Relaxed structures: Na2HOBr

One point defect at a time was put into Na2HOBr: Na vacancy (4-fold site); Br vacancy. The perfect cell has 30 atoms. Its lattice was held, and the atoms relaxed.

Na2HOBr (P21/m), relaxed in r2SCAN:
{"group": "P2_1/m", "cell": {"a": 6.224, "b": 3.746, "c": 7.467, "beta": 107.61}, "sites": [["Br", "2e", 0.3108, 0.25, 0.2004], ["H", "2e", 0.3448, 0.25, 0.7124], ["Na", "2e", 0.1906, 0.75, 0.4677], ["Na", "2e", 0.1928, 0.75, 0.8751], ["O", "2e", 0.1823, 0.25, 0.6723]]}

Na2HOBr (P21/m), relaxed in PBEsol:
{"group": "P2_1/m", "cell": {"a": 6.205, "b": 3.725, "c": 7.503, "beta": 107.88}, "sites": [["Br", "2e", 0.312, 0.25, 0.201], ["H", "2e", 0.3517, 0.25, 0.7137], ["Na", "2e", 0.1906, 0.75, 0.468], ["Na", "2e", 0.1938, 0.75, 0.8752], ["O", "2e", 0.1862, 0.25, 0.6733]]}

A neutral Na vacancy (4-fold site) in Na2HOBr (P21/m), 30-atom cell, spin-polarized, relaxed in r2SCAN:
29
Lattice="6.2244 -3.7461 -0.0257 -3.9954 0 -7.1005 6.2244 7.4921 -0.0257" pbc="T T T"
Na 0.863 4.713 -6.263
Na 7.083 4.675 -6.294
Na 0.756 0.919 -6.235
Br 3.785 -2.777 -5.677
Br 3.75 0.919 -5.719
Br 3.797 4.664 -5.711
H -0.502 -0.965 -5.119
H -0.508 2.811 -5.114
H 5.73 2.835 -5.14
O 0.405 -0.951 -4.791
O 0.413 2.821 -4.827
O 6.646 2.813 -4.839
Na 2.424 2.821 -3.818
Na 8.664 2.793 -3.839
Na 2.375 -0.935 -3.677
Na 6.082 0.929 -3.398
Na 6.047 4.702 -3.375
Na -0.169 0.914 -3.317
O 8.075 0.912 -2.394
O 1.892 1.062 -2.444
O 8.093 4.551 -2.419
H 2.769 4.689 -2.077
H 2.521 0.699 -1.811
H 8.631 4.969 -1.735
Br 4.753 -0.922 -1.464
Br 4.748 2.832 -1.457
Br 10.784 2.822 -1.542
Na 7.703 -0.94 -0.955
Na 7.705 2.753 -0.934

A neutral Na vacancy (4-fold site) in Na2HOBr (P21/m), 30-atom cell, spin-polarized, relaxed in PBEsol:
29
Lattice="6.2046 -3.7245 -0.0486 -3.9566 0 -7.1098 6.2046 7.4491 -0.0486" pbc="T T T"
Na 0.763 0.917 -6.252
Na 7.066 4.645 -6.329
Na 0.863 4.683 -6.277
Br 3.759 0.917 -5.758
Br 3.799 -2.752 -5.711
Br 3.811 4.634 -5.721
H 5.665 -0.937 -5.172
H 5.68 2.828 -5.174
H -0.539 -0.963 -5.14
O 6.611 2.794 -4.877
O 0.383 -0.942 -4.815
O 0.396 2.807 -4.839
Na 8.651 2.778 -3.887
Na 2.43 2.809 -3.838
Na 2.368 -0.932 -3.712
Na 6.07 0.928 -3.423
Na 6.058 4.683 -3.382
Na -0.156 0.899 -3.311
O 1.918 1.057 -2.465
O 8.113 4.528 -2.483
O 8.074 0.908 -2.419
H 2.8 4.681 -2.073
H 2.587 0.693 -1.855
H 8.756 4.91 -1.855
Br 10.76 2.782 -1.564
Br 4.714 -0.922 -1.485
Br 4.731 2.813 -1.471
Na 7.687 -0.943 -0.988
Na 7.693 2.773 -0.971

A neutral Br vacancy in Na2HOBr (P21/m), 30-atom cell, spin-polarized, relaxed in r2SCAN:
29
Lattice="6.2244 -3.7461 -0.0257 -3.9954 0 -7.1005 6.2244 7.4921 -0.0257" pbc="T T T"
Na 6.958 4.705 -6.269
Na 0.75 0.917 -6.242
Na 0.742 4.684 -6.223
Br 3.706 -2.81 -5.702
Br 3.733 0.939 -5.718
Br 3.696 4.68 -5.699
H -0.577 -0.925 -5.071
H 5.664 -0.949 -5.084
H 5.661 2.812 -5.086
O 0.347 -0.934 -4.796
O 0.362 2.801 -4.776
O 6.584 2.816 -4.808
Na 2.359 -0.936 -3.82
Na 2.382 2.798 -3.804
Na 8.594 2.819 -3.825
Na 6.079 4.686 -3.355
Na -0.142 0.946 -3.322
Na 6.085 0.923 -3.348
O 8.101 0.934 -2.368
O 8.092 4.704 -2.36
O 1.885 0.915 -2.344
H 2.809 0.906 -2.06
H 2.799 4.677 -2.062
H 9.018 4.715 -2.082
Br 4.748 2.763 -1.441
Br 4.731 6.606 -1.446
Na 1.453 -0.933 -0.886
Na 7.733 -0.948 -0.916
Na 7.719 2.814 -0.919

A neutral Br vacancy in Na2HOBr (P21/m), 30-atom cell, spin-polarized, relaxed in PBEsol:
29
Lattice="6.2046 -3.7245 -0.0486 -3.9566 0 -7.1098 6.2046 7.4491 -0.0486" pbc="T T T"
Na 0.765 0.923 -6.255
Na 0.753 4.658 -6.251
Na 6.955 4.669 -6.309
Br 3.726 -2.794 -5.729
Br 3.744 0.934 -5.744
Br 3.711 4.652 -5.729
H -0.59 -0.92 -5.101
H 5.619 -0.939 -5.124
H 5.62 2.795 -5.135
O 6.558 2.8 -4.857
O 0.349 -0.931 -4.827
O 0.351 2.79 -4.795
Na 8.579 2.799 -3.873
Na 2.37 -0.934 -3.836
Na 2.384 2.788 -3.825
Na 6.08 0.926 -3.391
Na 6.071 4.659 -3.391
Na -0.126 0.934 -3.342
O 1.908 0.908 -2.35
O 8.101 0.929 -2.398
O 8.097 4.677 -2.39
H 2.846 0.941 -2.07
H 9.036 4.64 -2.114
H 2.834 4.656 -2.071
Br 4.723 2.736 -1.469
Br 4.714 6.578 -1.477
Na 1.472 -0.929 -0.893
Na 7.727 -0.94 -0.941
Na 7.692 2.793 -0.947
